Relaxed structures from a DFT study of a free-standing (001) film of 5 cation layers cut from non-polar orthorhombic (Pbcn) HfO2; indexed on a 4.9 × 5.7 × 5.2 Å cell, bare

They can include metastable forms, forms that only their symmetry keeps from distorting, and reference structures, such as a clean host or a free molecule. Many lattices were held, and may come from another functional. Learned potentials proposed many of the starting structures, and made any amorphous part.

A film (10 Hf and 20 O atoms), relaxed in r2SCAN+rVV10:
30
Lattice="4.8995 0 0 0 5.7082 0 0 0 26.1" pbc="T T F"
O 3.759 2.414 7.005
O 3.584 5.269 7.009
Hf 4.709 0.938 7.867
Hf 2.637 3.791 7.867
O 1.406 2.15 8.64
O 1.038 5.003 8.639
O 3.834 0.673 9.625
O 3.512 3.526 9.625
Hf 2.389 1.853 10.435
Hf 0.057 4.707 10.434
O 1.125 0.577 11.354
O 1.322 3.431 11.354
O 3.54 2.226 12.15
O 3.804 5.08 12.149
Hf 4.898 1.007 13.05
Hf 2.448 3.861 13.05
O 1.355 2.226 13.951
O 1.091 5.08 13.95
O 3.772 0.577 14.746
O 3.575 3.431 14.746
Hf 2.507 1.853 15.666
Hf 4.84 4.707 15.665
O 1.063 0.672 16.475
O 1.385 3.527 16.475
O 3.489 2.149 17.461
O 3.856 5.004 17.46
Hf 0.187 0.937 18.233
Hf 2.259 3.792 18.233
O 1.135 2.415 19.091
O 1.31 5.268 19.095
